Relaxed surfaces of SeSZn2 (Pna21)

Miller indices refer to the conventional cell with roughly a = 6.8 Å, b = 7.9 Å, c = 6.5 Å. A slab's termination, or an adsorbate's site, needn't be the most stable one. Unless it was free, the lattice is the bulk crystal's, which may come from another functional.

A (010) slab (8 S, 8 Se and 16 Zn atoms), relaxed in r2SCAN:
32
Lattice="6.4064 0 0 0 6.7563 0 0 0 27.7113" pbc="T T F"
Se 6.4 0.461 6.844
S 3.202 2.886 6.95
Zn 2.209 0.946 7.519
Zn 5.347 2.482 7.459
Zn 2.507 3.99 8.848
Zn 5.598 6.273 8.938
Se 0.04 3.963 8.999
S 3.231 6.224 8.969
S 0.033 0.535 10.902
Zn 2.383 0.509 10.901
Se 3.239 2.809 10.91
Zn 5.696 2.759 11.012
Zn 5.696 6.138 12.797
S 0.04 3.923 12.886
Zn 2.382 3.886 12.926
Se 3.245 6.177 12.904
Se 0.041 0.579 14.808
S 3.243 2.834 14.826
Zn 5.585 2.87 14.785
Zn 2.493 0.618 14.915
Zn 2.492 3.997 16.699
Se 0.036 3.947 16.802
S 3.236 6.221 16.809
Zn 5.587 6.247 16.811
S 0.028 0.533 18.742
Se 3.243 2.794 18.712
Zn 2.395 0.483 18.774
Zn 5.71 2.766 18.863
Zn 5.412 5.81 20.193
Zn 2.144 4.275 20.252
S 6.405 3.871 20.761
Se 3.197 6.295 20.868

A (100) slab (8 S, 8 Se and 16 Zn atoms), relaxed in r2SCAN:
32
Lattice="6.4064 0 0 0 7.8043 0 0 0 25.3162" pbc="T T F"
Se 3.123 0.969 6.782
S 3.165 4.883 6.945
Zn 5.315 1.042 7.537
Zn 5.268 4.815 7.609
Zn 2.446 2.962 7.992
Zn 2.573 6.796 8.094
S 0.041 2.931 8.164
Se 0.056 6.828 8.164
Se 3.249 2.924 10.353
Zn 5.703 2.872 10.419
S 3.251 6.829 10.385
Zn 5.592 6.884 10.487
Zn 2.405 0.916 11.451
S 0.059 0.974 11.536
Zn 2.525 4.934 11.546
Se 0.064 4.879 11.572
Se 3.267 0.976 13.744
Zn 5.728 1.032 13.77
S 3.262 4.876 13.78
Zn 5.609 4.818 13.865
Zn 2.388 2.982 14.829
S 0.048 2.927 14.931
Zn 2.5 6.774 14.898
Se 0.046 6.826 14.963
Se 3.26 2.926 17.153
Zn 5.777 2.894 17.223
S 3.244 6.833 17.153
Zn 5.649 6.864 17.324
Zn 2.065 0.913 17.708
Zn 2.112 4.944 17.78
S 6.369 0.981 18.371
Se 6.326 4.871 18.535

A (320) slab (24 S, 24 Se and 48 Zn atoms), relaxed in r2SCAN:
96
Lattice="6.4064 0 0 0 27.0323 0 0 0 23.852" pbc="T T F"
Se 3.199 17.318 6.838
Se 3.196 24.046 6.82
Se 0.006 13.051 6.884
Se 6.404 19.783 6.877
S 0.011 26.525 6.947
S 3.221 3.912 7
S 0.016 6.279 6.959
S 3.225 10.693 7.018
Zn 5.409 24.581 7.433
Zn 2.151 26.074 7.436
Zn 5.352 4.382 7.514
Zn 2.141 5.813 7.5
Zn 5.429 17.724 7.513
Zn 2.234 19.372 7.531
Zn 5.372 11.041 7.593
Zn 2.226 12.627 7.588
Zn 5.722 0.479 8.909
Zn 5.721 7.357 8.874
Zn 2.4 9.633 8.885
Zn 5.607 14.12 8.911
Zn 2.405 16.27 8.876
Zn 2.524 23.058 8.941
Se 3.254 0.547 8.962
Se 0.047 2.828 9.005
Zn 2.517 2.903 8.952
Se 3.252 7.334 9.006
S 0.044 9.586 9.017
S 0.044 16.314 9.009
S 3.245 20.812 9.016
Zn 5.608 20.762 8.951
Se 0.047 23.075 8.997
S 3.244 14.084 9.051
Se 3.253 10.697 10.949
Se 0.05 12.962 10.937
Se 3.253 17.432 10.893
Zn 5.713 17.462 10.926
S 0.049 19.687 10.885
Zn 2.397 19.731 10.92
S 3.252 24.201 10.896
Zn 2.399 26.388 10.938
S 0.05 26.462 10.899
S 3.252 3.948 10.951
Zn 5.602 3.916 11.044
Se 0.05 6.222 10.957
Zn 5.712 10.619 11.008
Zn 2.508 13.039 11.032
Zn 5.601 24.278 10.962
Zn 2.51 6.178 11.059
Zn 5.713 0.572 12.793
Zn 2.398 2.833 12.808
Zn 5.712 20.743 12.82
Zn 2.509 23.163 12.844
Se 3.253 0.527 12.895
S 0.049 2.801 12.901
Zn 5.603 7.394 12.914
Zn 2.397 9.504 12.89
Zn 5.6 14.051 12.932
Zn 2.51 16.32 12.926
Se 3.253 20.82 12.915
Se 0.05 23.085 12.903
S 3.253 7.32 12.953
S 0.049 9.581 12.956
S 3.252 14.095 12.967
Se 0.05 16.35 12.959
Se 3.25 3.922 14.847
S 0.042 12.97 14.836
S 3.247 17.468 14.843
S 0.041 19.698 14.801
S 3.247 24.196 14.835
Se 0.049 26.448 14.846
Zn 5.72 3.846 14.9
Se 0.05 6.202 14.89
Zn 2.518 6.27 14.943
Se 3.251 10.707 14.855
Zn 5.727 10.724 14.911
Zn 2.405 13.02 14.901
Zn 2.404 19.662 14.941
Zn 5.609 17.512 14.976
Zn 5.603 24.149 14.967
Zn 2.518 26.425 14.978
Zn 2.148 2.368 16.338
Zn 5.438 14.41 16.321
Zn 2.226 16.057 16.339
Zn 5.429 21.155 16.263
Zn 2.169 22.741 16.259
Zn 5.344 0.937 16.352
Zn 5.354 7.708 16.415
Zn 2.205 9.201 16.419
S 0.021 23.089 16.834
S 3.22 0.471 16.893
S 0.017 2.837 16.852
S 3.214 7.257 16.905
Se 6.399 9.736 17.032
Se 3.2 13.999 16.975
Se 6.402 16.464 17.014
Se 3.209 20.731 16.968

A (110) slab (8 S, 8 Se and 16 Zn atoms), relaxed in r2SCAN with the first 12 atoms held:
32
Lattice="6.4064 0 0 0 10.3225 0 0 0 23.2923" pbc="T T F"
Zn 5.545 5.604 9.946
S 3.204 5.537 9.964
Zn 2.342 1.112 10.72
S 0.001 1.085 10.783
Zn 5.657 9.22 11.139
Se 3.205 9.198 11.214
Se 0.002 4.794 12.089
Zn 2.454 4.872 12.078
Zn 5.657 2.494 12.493
Se 3.205 2.572 12.483
Se 0.002 8.49 13.357
Zn 2.454 8.468 13.432
Se 6.336 0.485 6.833
Se 3.146 8.348 7.234
Zn 2.161 0.162 7.514
Zn 5.377 8.888 7.806
Se 6.318 4.187 8.109
S 3.213 1.869 8.671
Zn 5.633 1.934 8.678
Zn 2.121 3.887 8.791
Zn 2.373 7.685 9.437
S 0.003 7.744 9.513
S 3.198 6.267 13.801
Zn 5.558 6.243 13.907
S 0.005 1.822 14.626
Zn 5.244 10.187 14.576
Zn 2.413 1.696 14.702
S 3.13 9.876 15.14
Zn 2.111 5.075 15.45
Zn 5.352 3.546 15.753
S 6.371 5.54 15.942
Se 3.136 3.213 16.481

A (210) slab (16 S, 16 Se and 32 Zn atoms), relaxed in r2SCAN with the first 24 atoms held:
64
Lattice="6.4064 0 0 0 17.008 0 0 0 25.7847" pbc="T T F"
Se 3.205 16.334 10.811
Zn 5.657 16.257 10.798
Se 0.002 1.564 11.103
Zn 2.454 1.641 11.116
Zn 5.657 6.07 11.526
Se 3.205 6.027 11.591
S 0.001 8.264 11.843
Zn 2.342 8.309 11.791
S 3.204 12.757 12.399
Zn 5.545 12.826 12.402
Zn 2.342 14.918 12.611
S 0.001 14.987 12.614
Zn 5.545 2.427 13.223
S 3.204 2.471 13.17
Se 0.002 4.708 13.422
Zn 2.454 4.665 13.488
Zn 5.657 9.095 13.898
Se 3.205 9.172 13.911
Se 0.002 11.41 14.203
Zn 2.454 11.487 14.216
Zn 5.657 15.916 14.626
Se 3.205 15.873 14.691
S 0.001 1.102 14.943
Zn 2.342 1.147 14.891
S 3.166 16.755 6.926
Se 6.369 2.125 7.072
Zn 5.306 0.057 7.508
Se 3.153 6.399 7.527
Zn 2.182 1.605 7.711
Se 6.36 8.844 7.857
Zn 5.39 6.72 8.219
Se 3.12 13.083 8.283
Zn 2.199 8.37 8.438
Zn 2.431 15.377 8.638
S 0.019 15.445 8.724
Zn 5.33 13.45 8.918
Zn 5.572 2.947 9.218
S 3.203 2.922 9.304
Zn 2.374 5.12 9.439
S 0.005 5.13 9.523
Zn 5.565 9.553 10.042
S 3.202 9.639 10.074
Se 0.011 11.858 10.331
Zn 2.491 11.905 10.303
S 3.207 5.613 15.483
Zn 5.577 5.582 15.577
S 6.402 7.8 15.705
Zn 2.362 7.798 15.794
S 3.201 12.301 16.287
Zn 5.56 12.227 16.377
Se 6.405 14.529 16.522
Zn 2.47 14.511 16.634
Zn 2.119 4.124 16.818
Se 3.228 2.012 17.037
Zn 5.748 2.043 17.043
Zn 5.39 9.091 17.319
Se 6.317 4.356 17.517
Zn 2.123 10.678 17.516
Se 3.162 8.594 17.949
S 6.378 10.952 18.11
Zn 5.292 15.906 18.161
Zn 2.075 0.299 18.319
S 3.17 15.377 18.654
S 6.36 0.732 18.863

A (120) slab (16 S, 16 Se and 32 Zn atoms), relaxed in r2SCAN:
64
Lattice="6.4064 0 0 0 15.6043 0 0 0 25.3536" pbc="T T F"
Se 6.329 1.955 6.84
Se 6.348 5.86 6.837
S 6.368 9.737 6.919
S 6.352 13.635 6.92
Zn 2.057 13.632 7.538
Zn 2.12 2.041 7.58
Zn 2.126 5.869 7.642
Zn 2.058 9.66 7.602
Zn 5.647 7.85 8.035
Zn 5.771 11.682 7.997
Zn 5.657 3.913 8.119
Zn 5.778 15.547 8.082
Se 3.263 0 8.157
S 3.24 3.937 8.207
S 3.242 7.799 8.21
Se 3.265 11.662 8.164
S 0.045 3.88 10.371
Zn 2.388 3.885 10.417
Se 0.043 7.801 10.403
Se 0.047 11.715 10.399
S 0.048 15.595 10.367
Zn 2.498 7.869 10.468
Zn 2.497 11.717 10.532
Zn 2.388 15.533 10.478
Zn 5.72 1.933 11.431
Zn 5.606 13.73 11.479
Se 3.264 1.926 11.576
Se 3.267 5.835 11.579
Zn 5.728 5.765 11.55
S 3.263 9.773 11.576
Zn 5.612 9.76 11.598
S 3.261 13.668 11.572
Se 0.061 1.969 13.777
S 0.057 5.831 13.781
S 0.06 9.726 13.778
Zn 2.409 9.739 13.756
Se 0.064 13.664 13.775
Zn 2.525 13.734 13.804
Zn 2.517 1.961 13.923
Zn 2.403 5.769 13.875
Zn 5.701 7.782 14.822
Zn 5.592 0.01 14.937
Zn 5.591 3.966 14.875
Zn 5.701 11.63 14.886
S 3.248 0.015 14.982
S 3.252 3.904 14.987
Se 3.25 7.784 14.955
Se 3.247 11.698 14.95
S 0.038 11.7 17.143
S 0.036 15.562 17.147
Se 0.059 3.894 17.197
Se 0.062 7.838 17.19
Zn 2.454 15.586 17.234
Zn 2.575 3.952 17.272
Zn 2.444 11.65 17.318
Zn 2.568 7.817 17.356
Zn 5.329 13.63 17.711
Zn 5.323 1.854 17.773
Zn 5.26 5.867 17.816
Zn 5.261 9.839 17.752
S 3.149 5.864 18.434
S 3.165 9.762 18.435
Se 3.125 1.94 18.513
Se 3.145 13.639 18.516

A (210) slab (32 S, 32 Se and 64 Zn atoms), relaxed in r2SCAN:
128
Lattice="6.4064 0 0 0 34.0161 0 0 0 26.5558" pbc="T T F"
S 3.207 0.161 6.905
S 0.014 2.526 7.13
Zn 5.325 0.593 7.46
Zn 2.137 1.992 7.616
S 3.221 6.943 7.685
S 3.21 23.926 7.689
Se 0.003 9.299 7.827
Se 0.004 26.302 7.844
Se 3.169 30.537 8.234
Zn 5.369 7.22 8.295
Se 3.194 13.56 8.281
Zn 5.347 24.233 8.291
Zn 2.223 8.798 8.477
Zn 2.224 25.779 8.487
Se 6.4 16 8.605
Zn 2.588 32.848 8.706
Se 0.071 32.898 8.746
Zn 5.425 13.881 8.997
Se 3.169 20.25 9.013
Zn 5.362 30.787 8.981
Zn 5.72 3.403 9.144
Zn 2.233 15.524 9.208
Se 3.25 3.369 9.256
Zn 2.395 5.667 9.411
Zn 2.463 22.536 9.384
S 0.04 5.604 9.537
S 0.059 22.631 9.528
Zn 5.366 20.636 9.69
Zn 5.603 10.131 9.962
Zn 5.601 27.129 9.978
S 3.24 10.081 10.097
S 3.239 27.094 10.082
Zn 2.401 12.275 10.179
Zn 2.405 29.306 10.159
S 0.039 12.3 10.313
S 0.043 29.302 10.325
Zn 5.596 16.733 10.774
S 3.236 16.793 10.845
S 3.258 33.782 10.806
Zn 5.608 33.783 10.898
Zn 2.524 19.057 11.014
Zn 2.517 1.971 11.15
Se 0.056 2.051 11.091
Se 0.047 19.03 11.09
Zn 5.709 6.406 11.634
Se 3.25 6.491 11.583
Se 3.254 23.479 11.562
Zn 5.715 23.462 11.625
Se 0.045 8.741 11.838
Zn 2.504 8.81 11.941
Se 0.055 25.771 11.871
Zn 2.518 25.803 11.91
Se 3.247 13.196 12.318
Se 3.255 30.193 12.304
Zn 5.708 13.216 12.352
Zn 5.71 30.222 12.361
Zn 2.408 32.476 12.545
S 0.043 15.435 12.567
Zn 2.393 15.483 12.603
S 0.06 32.434 12.601
S 3.25 19.91 13.105
S 3.261 2.913 13.158
Zn 5.61 2.986 13.185
Zn 5.593 19.977 13.187
Zn 2.39 5.083 13.368
S 0.058 22.147 13.397
Zn 2.407 22.074 13.37
S 0.047 5.15 13.45
S 3.246 9.625 13.989
Zn 5.596 9.577 13.953
S 3.263 26.642 13.955
Zn 5.611 26.599 14.011
Zn 2.505 11.843 14.203
Se 0.044 11.864 14.237
Zn 2.507 28.854 14.194
Se 0.051 28.882 14.252
Zn 5.707 16.25 14.615
Zn 5.721 33.272 14.646
Se 3.248 16.319 14.718
Se 3.258 33.304 14.685
Zn 2.512 1.597 14.931
Zn 2.506 18.654 14.922
Se 0.051 1.581 14.993
Se 0.047 18.569 14.972
Zn 5.72 23.088 15.406
Se 3.25 6.03 15.466
Zn 5.727 6.003 15.542
Se 3.259 23.009 15.465
S 0.033 8.267 15.711
S 0.055 25.294 15.75
Zn 2.405 25.293 15.657
Zn 2.393 8.327 15.782
S 3.242 12.76 16.243
S 3.246 29.773 16.231
Zn 5.605 12.785 16.376
Zn 5.608 29.77 16.397
S 0.036 14.979 16.459
S 0.036 31.982 16.473
Zn 2.399 14.929 16.594
Zn 2.398 31.946 16.578
Zn 2.163 4.423 16.866
S 3.262 2.428 17.028
S 3.243 19.456 17.019
Zn 5.599 19.393 17.145
Zn 5.666 2.523 17.172
Zn 5.437 9.536 17.348
Se 0.047 21.69 17.3
Zn 2.517 21.657 17.412
Se 6.372 4.81 17.543
Zn 2.222 11.178 17.558
Zn 2.159 28.289 17.575
Se 3.274 26.178 17.81
Zn 5.791 26.228 17.85
Se 3.197 9.06 17.951
Zn 5.427 16.262 18.079
Zn 5.427 33.297 18.069
Zn 2.144 0.826 18.265
Se 6.397 11.5 18.274
Zn 2.166 17.84 18.26
Se 6.372 28.538 18.322
Se 3.206 15.761 18.729
Se 3.207 32.774 18.712
S 0.007 1.133 18.866
S 0.018 18.117 18.871
Zn 5.341 23.067 18.94
Zn 2.122 24.466 19.095
S 3.217 22.534 19.425
S 0.003 24.898 19.651
